Relaxed structures: Cmcm BaPd(010) on Fd-3m HfW2(110)

6 cells of BaPd(010) on 3 of HfW2(110), with [001] along [1-1-2]; the film is strained by +0.4% and −0.7% in the plane and +0.3% along its normal. The learned potential PET-MAD placed the film on the substrate, for up to three pairs of terminations. DFT then relaxed up to 6 Å on each side of the interface, with the rest of the substrate held and the rest of the film rigid, and the same atoms of each slab alone.

The interface (24 Ba, 30 Hf, 24 Pd and 60 W atoms), relaxed in r2SCAN+rVV10:
138
Lattice="5.3444 7.5581 0 -10.6888 7.5581 0 0 0 36" pbc="T T F"
Hf 0.001 1.947 6.639
W -6.677 4.725 6.561
W -4.004 4.725 6.559
W -1.333 4.725 6.561
W 1.34 4.725 6.559
Hf -8.018 7.497 6.638
Hf -2.674 7.497 6.638
Hf 2.67 7.497 6.638
Hf -5.343 9.505 6.639
Hf 0.001 9.505 6.639
W -6.677 12.283 6.561
W -4.004 12.283 6.559
W -2.668 2.828 7.717
W -5.343 6.617 7.716
W 0.001 6.616 7.716
W -8.012 10.386 7.717
W -2.668 10.386 7.717
W -5.343 14.175 7.716
W -1.336 0.945 9.111
Hf -5.343 3.809 9.115
Hf 0.002 3.809 9.115
Hf -2.673 5.635 9.115
Hf 2.672 5.634 9.115
W -9.353 8.502 9.111
W -6.68 8.503 9.111
W -4.009 8.502 9.111
W -1.336 8.503 9.111
W 1.336 8.502 9.111
Hf -5.343 11.367 9.115
Hf -2.673 13.193 9.115
W -2.671 2.828 10.477
W -5.344 6.619 10.477
W 0 6.619 10.477
W -8.016 10.386 10.477
W -2.671 10.386 10.477
W -5.344 14.177 10.477
Hf 0 1.889 11.796
W -6.681 4.724 11.796
W -4.008 4.724 11.796
W -1.336 4.724 11.796
W 1.336 4.724 11.796
Hf -8.017 7.558 11.796
Hf -2.672 7.558 11.796
Hf 2.672 7.558 11.796
Hf -5.344 9.448 11.796
Hf 0 9.448 11.796
W -6.681 12.282 11.796
W -4.008 12.282 11.796
W -2.672 2.834 13.133
W -5.344 6.613 13.133
W 0 6.613 13.133
W -8.017 10.392 13.133
W -2.672 10.392 13.133
W -5.344 14.171 13.133
W -9.36 8.491 14.445
W -6.68 8.503 14.442
W -4 8.516 14.446
Hf -5.34 3.787 14.487
Hf -0.002 3.778 14.471
Hf -2.67 5.67 14.471
Hf 2.667 5.661 14.487
W -1.331 8.511 14.464
W 1.336 8.502 14.474
W 4.004 8.495 14.462
Hf -5.343 11.34 14.478
Hf -2.673 13.224 14.478
W -2.674 2.846 15.825
W -5.34 6.633 15.798
W 0.001 6.602 15.826
W -8.02 10.375 15.799
W -2.659 10.422 15.825
W -5.357 14.144 15.824
Hf 0.002 1.857 17.028
Hf -8.013 7.562 17.028
Hf -2.673 7.591 17.028
Hf -5.348 9.447 17.03
Hf 2.689 7.517 17.123
Hf -0.018 9.488 17.124
W 1.327 4.639 17.176
W -1.337 4.722 17.205
W -6.657 4.783 17.219
W -4.001 4.81 17.172
W -6.703 12.227 17.218
W -4.009 12.284 17.207
W -2.62 2.766 18.349
W -0.065 6.665 18.363
W -5.243 6.877 18.384
W -8.12 10.131 18.385
W -2.535 10.449 18.433
W -5.48 14.127 18.432
Pd 1.333 8.498 19.546
Pd -1.303 4.769 20.089
Ba -8.02 6.497 20.367
Ba -5.34 10.531 20.372
Ba -0.55 1.763 20.473
Ba -4.656 4.083 20.465
Ba 2.034 5.382 20.461
Ba -2.144 7.748 20.463
Pd -5.074 7.191 21.051
Pd -8.291 9.823 21.052
Pd -2.315 10.846 21.086
Pd -5.687 13.757 21.087
Pd -0.153 6.429 22.626
Pd -2.58 2.941 22.759
Pd -6.284 5.292 22.87
Pd -9.735 7.928 22.878
Pd -3.631 9.101 22.882
Pd -7.077 11.707 22.885
Ba 3.069 7.351 23.523
Ba -0.404 9.636 23.514
Ba 0.459 3.528 23.629
Ba -3.135 5.921 23.62
Ba -6.682 8.503 23.639
Ba -4.008 12.288 23.672
Ba -2.675 2.832 26.207
Ba -6.238 5.351 26.207
Ba -0.003 6.611 26.207
Ba -9.801 7.871 26.207
Ba -3.566 9.13 26.207
Ba -7.129 11.65 26.207
Pd 0.446 3.466 27.048
Pd -3.117 5.985 27.048
Pd 3.118 7.245 27.048
Pd -6.68 8.505 27.048
Pd -0.445 9.764 27.048
Pd -4.008 12.284 27.048
Pd -0.886 1.578 28.551
Pd -4.449 4.098 28.551
Pd 1.786 5.357 28.551
Pd -8.012 6.617 28.551
Pd -1.777 7.877 28.551
Pd -5.34 10.396 28.551
Ba -1.332 4.728 29.531
Ba -4.895 7.247 29.531
Ba 1.34 8.507 29.531
Ba -8.458 9.767 29.531
Ba -2.223 11.026 29.531
Ba -5.786 13.546 29.531

The strained slab of Cmcm BaPd(010) alone (24 Ba and 24 Pd atoms), relaxed in r2SCAN+rVV10:
48
Lattice="5.3444 7.5581 0 -10.6888 7.5581 0 0 0 22.4" pbc="T T F"
Ba -0.885 1.594 6.599
Ba -4.451 4.113 6.601
Ba 1.785 5.376 6.598
Ba -8.011 6.635 6.598
Ba -1.778 7.887 6.598
Ba -5.341 10.414 6.6
Pd -1.332 4.744 7.584
Pd -4.898 7.262 7.584
Pd 1.335 8.518 7.587
Pd -8.466 9.779 7.587
Pd -2.226 11.041 7.588
Pd -5.787 13.555 7.583
Pd -2.674 2.851 9.082
Pd -6.234 5.376 9.088
Pd -0.002 6.632 9.092
Pd -9.802 7.89 9.085
Pd -3.567 9.148 9.085
Pd -7.128 11.671 9.088
Ba 0.444 3.483 9.918
Ba -3.118 6 9.918
Ba 3.118 7.261 9.918
Ba -6.682 8.523 9.918
Ba -0.446 9.779 9.917
Ba -4.006 12.3 9.918
Ba -2.675 2.85 12.479
Ba -6.238 5.369 12.479
Ba -0.003 6.629 12.479
Ba -9.801 7.888 12.479
Ba -3.566 9.148 12.479
Ba -7.129 11.667 12.479
Pd 0.446 3.484 13.319
Pd -3.117 6.003 13.319
Pd 3.118 7.263 13.319
Pd -6.68 8.522 13.319
Pd -0.445 9.782 13.319
Pd -4.008 12.302 13.319
Pd -0.886 1.596 14.822
Pd -4.449 4.115 14.822
Pd 1.786 5.375 14.822
Pd -8.012 6.635 14.822
Pd -1.777 7.895 14.822
Pd -5.34 10.414 14.822
Ba -1.332 4.746 15.802
Ba -4.895 7.265 15.802
Ba 1.34 8.525 15.802
Ba -8.458 9.784 15.802
Ba -2.223 11.044 15.802
Ba -5.786 13.563 15.802

The interface (24 Ba, 30 Hf, 24 Pd and 60 W atoms), relaxed in r2SCAN+rVV10:
138
Lattice="5.3444 7.5581 0 -10.6888 7.5581 0 0 0 38.4" pbc="T T F"
W -2.664 2.999 7.487
W -5.342 6.454 7.483
W 0.002 6.454 7.483
W -8.008 10.557 7.487
W -2.664 10.557 7.487
W -5.342 14.012 7.483
W -9.348 8.502 8.541
W -6.678 8.499 8.544
W -4.004 8.502 8.541
W -1.334 8.499 8.544
W 1.341 8.502 8.541
W 4.011 8.499 8.544
Hf 0.003 3.764 8.69
Hf -8.013 5.682 8.687
Hf -2.669 5.682 8.687
Hf 2.675 5.682 8.687
Hf -5.342 11.322 8.69
Hf 0.003 11.322 8.69
W -2.669 2.846 9.951
W -5.342 6.604 9.952
W 0.002 6.604 9.952
W -8.014 10.404 9.951
W -2.67 10.404 9.951
W -5.342 14.162 9.952
Hf 0 1.887 11.265
W -6.68 4.724 11.328
W -4.008 4.724 11.327
W -1.335 4.724 11.328
W 1.336 4.724 11.327
Hf -8.016 7.561 11.265
Hf -2.672 7.561 11.265
Hf 2.673 7.561 11.265
Hf -5.344 9.445 11.265
Hf 0 9.445 11.265
W -6.68 12.282 11.328
W -4.008 12.282 11.327
W -2.672 2.834 12.643
W -5.344 6.613 12.643
W 0 6.613 12.643
W -8.017 10.392 12.643
W -2.672 10.392 12.643
W -5.344 14.171 12.643
W -1.336 0.945 13.979
Hf -5.344 3.779 13.979
Hf 0 3.779 13.979
Hf -8.017 5.669 13.979
Hf -2.672 5.669 13.979
Hf 2.672 5.669 13.979
W -9.353 8.503 13.979
W -6.681 8.503 13.979
W -4.008 8.503 13.979
W -1.336 8.503 13.979
W 1.336 8.503 13.979
Hf -5.344 11.337 13.979
W -2.672 2.835 15.323
W -5.344 6.612 15.318
W -0.005 6.62 15.326
W -8.019 10.397 15.309
W -2.672 10.385 15.315
W -5.349 14.175 15.289
Hf -0.004 1.889 16.649
Hf -8.021 7.581 16.633
W -6.691 12.289 16.642
W -4.012 12.277 16.632
W -4.011 4.723 16.674
W -1.337 4.731 16.683
W 1.332 4.737 16.668
Hf -2.675 7.576 16.671
Hf 2.665 7.593 16.654
Hf -5.35 9.433 16.656
Hf -0.001 9.428 16.672
W -1.337 12.274 16.659
W -5.345 14.226 17.93
W -2.683 2.814 18.05
W -5.361 6.623 18.032
W -8.009 10.405 18.035
W -2.698 10.364 18.026
W 0.013 6.656 18.056
Hf -2.77 13.289 19.126
Hf 0.007 3.698 19.194
Hf -2.655 5.771 19.197
Hf 2.734 5.781 19.181
Hf -0.032 11.239 19.187
Hf -5.347 11.296 19.166
W -9.323 8.526 19.269
W -6.72 8.474 19.299
W -4.032 8.484 19.331
W -1.362 8.528 19.345
W 4.024 8.483 19.32
W 1.348 8.506 19.357
Pd -5.343 13.64 20.588
Pd -0.015 1.955 21.48
Pd 3.069 7.333 21.529
Pd -2.671 7.642 21.553
Pd -5.442 9.09 21.607
Pd -0.22 9.512 21.59
Ba -5.292 5.994 21.798
Ba -2.737 3.022 21.897
Ba 0.129 6.325 21.89
Ba -3.039 10.868 21.941
Ba -7.745 11.139 21.875
Ba -8.658 7.548 22.39
Pd -0.607 1.526 24.135
Pd -1.574 7.901 24.077
Pd -5.452 10.115 24.198
Pd -4.777 3.934 24.266
Pd 1.849 5.214 24.535
Pd -7.418 5.947 24.571
Ba -5.739 13.39 24.695
Ba 1.535 8.397 24.88
Ba -4.588 7.253 25.046
Ba -1.251 4.597 25.098
Ba -8.352 9.662 25.328
Ba -2.138 10.635 25.365
Ba -0.753 1.436 27.711
Ba -4.316 3.955 27.711
Ba 1.919 5.215 27.711
Ba -7.879 6.474 27.711
Ba -1.644 7.734 27.711
Ba -5.207 10.253 27.711
Pd -1.195 4.589 28.551
Pd -4.758 7.108 28.551
Pd 1.477 8.368 28.551
Pd -8.321 9.628 28.551
Pd -2.086 10.887 28.551
Pd -5.649 13.407 28.551
Pd -2.527 2.701 30.054
Pd -6.09 5.221 30.054
Pd 0.145 6.481 30.054
Pd -9.653 7.74 30.054
Pd -3.418 9 30.054
Pd -6.981 11.519 30.054
Ba 0.59 3.332 31.034
Ba -2.973 5.851 31.034
Ba 3.262 7.111 31.034
Ba -6.536 8.37 31.034
Ba -0.301 9.63 31.034
Ba -3.864 12.149 31.034

The interface (24 Ba, 30 Hf, 24 Pd and 60 W atoms), relaxed in r2SCAN+rVV10:
138
Lattice="5.3444 7.5581 0 -10.6888 7.5581 0 0 0 38.4" pbc="T T F"
W -2.672 2.887 7.292
W -8.017 10.445 7.292
W -2.672 10.445 7.292
W -1.316 0.934 8.368
W -9.366 8.488 8.365
W -6.66 8.492 8.368
W -4.022 8.488 8.365
W -1.316 8.492 8.368
W 1.323 8.488 8.365
Hf 0.001 3.698 8.469
Hf -2.671 5.603 8.478
Hf 2.674 5.603 8.478
Hf -5.343 11.256 8.469
Hf 0.001 11.256 8.469
Hf -2.671 13.161 8.478
W -5.34 6.622 9.582
W 0.004 6.622 9.582
W -5.34 14.18 9.582
W -2.671 2.845 9.755
W -8.016 10.403 9.755
W -2.671 10.403 9.755
Hf 0.001 1.856 11.022
W -6.667 4.752 11.043
W -4.021 4.751 11.042
W -1.323 4.752 11.043
W 1.324 4.751 11.042
Hf -8.016 7.56 10.998
Hf -2.672 7.56 10.998
Hf 2.673 7.56 10.998
Hf -5.344 9.414 11.022
Hf 0.001 9.414 11.022
W -6.667 12.31 11.043
W -4.021 12.309 11.042
W -2.672 2.84 12.388
W -5.344 6.621 12.378
W 0 6.621 12.378
W -8.016 10.398 12.388
W -2.672 10.398 12.388
W -5.344 14.179 12.378
W -1.336 0.945 13.709
Hf -5.344 3.779 13.709
Hf 0 3.779 13.709
Hf -8.017 5.669 13.709
Hf -2.672 5.669 13.709
Hf 2.672 5.669 13.709
W -9.353 8.503 13.709
W -6.681 8.503 13.709
W -4.008 8.503 13.709
W -1.336 8.503 13.709
W 1.336 8.503 13.709
Hf -5.344 11.337 13.709
W -2.666 2.836 15.037
W -5.342 6.627 15.047
W -8.019 10.388 15.048
W -2.681 10.386 15.028
W -0.005 6.612 15.055
W -5.346 14.181 15.052
W -6.671 4.735 16.336
Hf 0.003 1.889 16.4
W -4.009 4.742 16.365
W -1.333 4.739 16.402
W 1.328 4.727 16.392
Hf -2.675 7.544 16.41
Hf -8.017 7.561 16.399
Hf 2.676 7.557 16.38
Hf -5.354 9.434 16.402
Hf -0.002 9.424 16.358
W -6.677 12.291 16.384
W -4.015 12.294 16.369
W -2.68 2.839 17.697
W -8.018 10.385 17.718
W -2.695 10.379 17.665
W -5.342 6.646 17.818
W -0.003 6.647 17.814
W -5.314 14.216 17.802
Hf -0.035 11.303 18.821
Hf 2.734 5.663 18.9
Hf -2.648 13.161 18.851
Hf -2.643 5.643 18.985
W -1.348 8.507 19.046
W 3.971 8.524 18.975
Hf -5.333 11.302 18.984
Hf -0.045 3.708 19.053
W -9.378 8.498 19.137
W -6.692 8.466 19.105
W -4.036 8.512 19.096
W 1.299 8.48 19.063
W -2.596 10.537 20.245
W -2.957 2.903 20.319
W -8.151 10.446 20.3
Pd -0.059 9.702 21.221
Pd -6.713 12.527 21.217
Pd -1.691 4.642 21.629
Ba -5.255 5.419 21.706
Ba 0.949 6.164 21.701
Ba -3.643 13.794 21.987
Ba -1.141 0.87 22.061
Ba -2.314 7.652 22.348
Ba -5.556 9.741 22.311
Pd -8.826 9.512 22.601
Pd -2.324 10.894 22.78
Pd -3.279 2.818 23.004
Pd -7.566 11.76 23.772
Pd -5.11 7.281 24.289
Pd -6.865 5.261 24.546
Pd -0.336 6.574 24.649
Pd -10.216 7.823 24.617
Ba 0.029 3.471 24.718
Pd -3.533 9.36 24.738
Ba -0.486 9.771 25.049
Ba 2.727 7 25.264
Ba -4.527 12.197 25.34
Ba -3.244 5.505 25.359
Ba -7.376 8.563 25.442
Ba -3.058 2.689 27.888
Ba -6.621 5.209 27.888
Ba -0.386 6.468 27.888
Ba -10.184 7.728 27.888
Ba -3.949 8.988 27.888
Ba -7.512 11.507 27.888
Pd 0.063 3.323 28.729
Pd -3.5 5.843 28.729
Pd 2.735 7.102 28.729
Pd -7.063 8.362 28.729
Pd -0.828 9.622 28.729
Pd -4.391 12.141 28.729
Pd -1.269 1.436 30.232
Pd -4.832 3.955 30.232
Pd 1.403 5.215 30.232
Pd -8.395 6.474 30.232
Pd -2.16 7.734 30.232
Pd -5.723 10.254 30.232
Ba -1.715 4.585 31.212
Ba -5.278 7.105 31.212
Ba 0.957 8.364 31.212
Ba -8.841 9.624 31.212
Ba -2.606 10.884 31.212
Ba -6.169 13.403 31.212
